Relaxed point defects in Cu4Zn (I4/m)

Each is one defect in a periodic cell, named by the atoms that it adds and removes. Nearby atoms may have rearranged, and its site needn't be the most stable one. Unless it was free, the lattice is the bulk crystal's, which may come from another functional.

One Cu vacancy (Cu59Zn15), relaxed in r2SCAN:
74
Lattice="-2.8479 8.5437 -5.463 8.5437 2.8479 -5.463 2.8479 -8.5437 -5.463" pbc="T T T"
Cu 9.11 1.136 -14.574
Cu 6.829 2.291 -14.573
Cu 9.676 -0.571 -12.743
Cu 7.416 0.57 -12.75
Cu 5.121 1.721 -12.743
Cu 6.257 3.976 -12.744
Cu 9.129 -4.56 -10.926
Cu 2.275 -1.119 -10.926
Cu 7.978 -1.132 -10.926
Zn 5.7 -0.003 -10.926
Cu 3.399 1.125 -10.926
Cu 9.108 1.134 -10.926
Cu 6.824 2.287 -10.926
Cu 4.543 3.405 -10.926
Zn 5.7 5.691 -10.926
Cu 3.419 6.833 -10.926
Cu 6.828 7.971 -10.926
Cu 4.57 9.121 -10.926
Cu 7.411 -5.131 -9.103
Cu 5.126 -3.987 -9.089
Zn 8.548 -2.855 -9.109
Zn 2.846 -2.846 -9.107
Cu 6.263 -1.723 -9.102
Cu 3.977 -0.568 -9.108
Cu 9.676 -0.571 -9.109
Cu 1.719 0.566 -9.107
Cu 7.416 0.57 -9.102
Cu -0.548 1.725 -9.116
Cu 5.121 1.721 -9.109
Zn 2.813 2.836 -9.148
Cu 0.567 3.972 -9.119
Cu 6.257 3.976 -9.108
Cu 3.975 5.122 -9.11
Cu 1.717 6.262 -9.109
Cu 5.133 7.413 -9.104
Zn 2.847 8.55 -9.105
Cu 3.415 -4.572 -7.27
Cu 6.823 -3.422 -7.279
Cu 4.565 -2.281 -7.28
Cu 2.282 -1.135 -7.277
Cu 7.981 -1.131 -7.285
Zn 0.002 0.007 -7.29
Zn 5.695 0.006 -7.284
Cu 3.407 1.135 -7.298
Cu 9.11 1.136 -7.278
Cu 1.133 2.282 -7.3
Cu 6.829 2.291 -7.279
Cu -1.122 3.409 -7.295
Cu 4.563 3.413 -7.286
Cu 2.278 4.557 -7.3
Zn -0.002 5.698 -7.282
Zn 5.701 5.689 -7.28
Cu 3.415 6.821 -7.287
Cu 1.129 7.975 -7.281
Zn 5.661 -5.708 -7.241
Zn 2.879 -8.484 -5.463
Cu 1.748 -5.149 -5.463
Cu 5.12 -3.982 -5.463
Zn 2.849 -2.861 -5.463
Cu 3.975 -0.56 -5.463
Cu 1.719 0.57 -5.463
Cu -0.562 1.72 -5.463
Cu 5.125 1.723 -5.463
Zn 2.845 2.847 -5.463
Cu 0.569 3.975 -5.463
Cu 3.974 5.122 -5.463
Cu 1.718 6.254 -5.463
Cu 2.282 -1.135 -3.649
Zn 0.002 0.007 -3.636
Cu 3.407 1.135 -3.628
Cu 1.133 2.282 -3.626
Cu -1.122 3.409 -3.631
Cu 1.719 0.566 -1.819
Cu -0.548 1.725 -1.81

One Zn vacancy (Cu60Zn14), relaxed in r2SCAN:
74
Lattice="-2.8479 8.5437 -5.463 8.5437 2.8479 -5.463 2.8479 -8.5437 -5.463" pbc="T T T"
Cu 9.102 1.156 -14.601
Cu 6.851 2.29 -14.601
Cu 9.673 -0.561 -12.751
Cu 7.419 0.576 -12.764
Cu 5.135 1.719 -12.751
Cu 6.272 3.973 -12.764
Cu 2.242 -1.113 -10.926
Cu 7.979 -1.119 -10.926
Zn 5.702 0.007 -10.926
Cu 3.403 1.126 -10.926
Cu 9.108 1.137 -10.926
Cu 6.833 2.284 -10.926
Cu 4.577 3.412 -10.926
Zn 5.703 5.69 -10.926
Cu 6.822 7.989 -10.926
Cu 4.583 9.15 -10.926
Cu 7.422 -5.135 -9.114
Cu 5.128 -3.983 -9.102
Zn 2.841 -2.847 -9.113
Zn 8.551 -2.849 -9.113
Cu 6.264 -1.713 -9.102
Cu 3.969 -0.561 -9.114
Cu 9.673 -0.561 -9.101
Cu 1.692 0.558 -9.138
Cu 7.419 0.576 -9.088
Cu -0.558 1.692 -9.138
Cu 5.135 1.719 -9.101
Zn 2.847 2.841 -9.113
Cu 0.561 3.969 -9.114
Cu 6.272 3.973 -9.088
Cu 3.983 5.128 -9.102
Cu 1.713 6.264 -9.102
Cu 5.135 7.422 -9.114
Zn 2.849 8.551 -9.113
Zn 5.695 -5.703 -7.276
Cu 3.409 -4.574 -7.275
Cu 6.831 -3.416 -7.287
Cu 4.56 -2.28 -7.287
Cu 2.272 -1.125 -7.301
Cu 7.983 -1.121 -7.275
Zn 0 0 -7.307
Zn 5.697 0.007 -7.276
Cu 3.409 1.129 -7.288
Cu 9.102 1.156 -7.251
Cu 1.125 2.272 -7.301
Cu 6.851 2.29 -7.251
Cu -1.129 3.409 -7.288
Cu 4.574 3.409 -7.275
Cu 2.28 4.56 -7.287
Zn -0.007 5.697 -7.276
Zn 5.703 5.695 -7.276
Cu 3.416 6.831 -7.287
Cu 1.121 7.983 -7.275
Cu 3.961 -6.302 -5.463
Cu 1.722 -5.141 -5.463
Cu 5.13 -3.979 -5.463
Zn 2.841 -2.842 -5.463
Cu 6.262 -1.717 -5.463
Cu 3.967 -0.564 -5.463
Cu 1.71 0.564 -5.463
Cu -0.564 1.71 -5.463
Cu 5.141 1.722 -5.463
Zn 2.842 2.841 -5.463
Cu 0.564 3.967 -5.463
Cu 6.302 3.961 -5.463
Cu 3.979 5.13 -5.463
Cu 1.717 6.262 -5.463
Cu 2.272 -1.125 -3.625
Zn 0 0 -3.619
Cu 3.409 1.129 -3.638
Cu 1.125 2.272 -3.625
Cu -1.129 3.409 -3.638
Cu 1.692 0.558 -1.788
Cu -0.558 1.692 -1.788
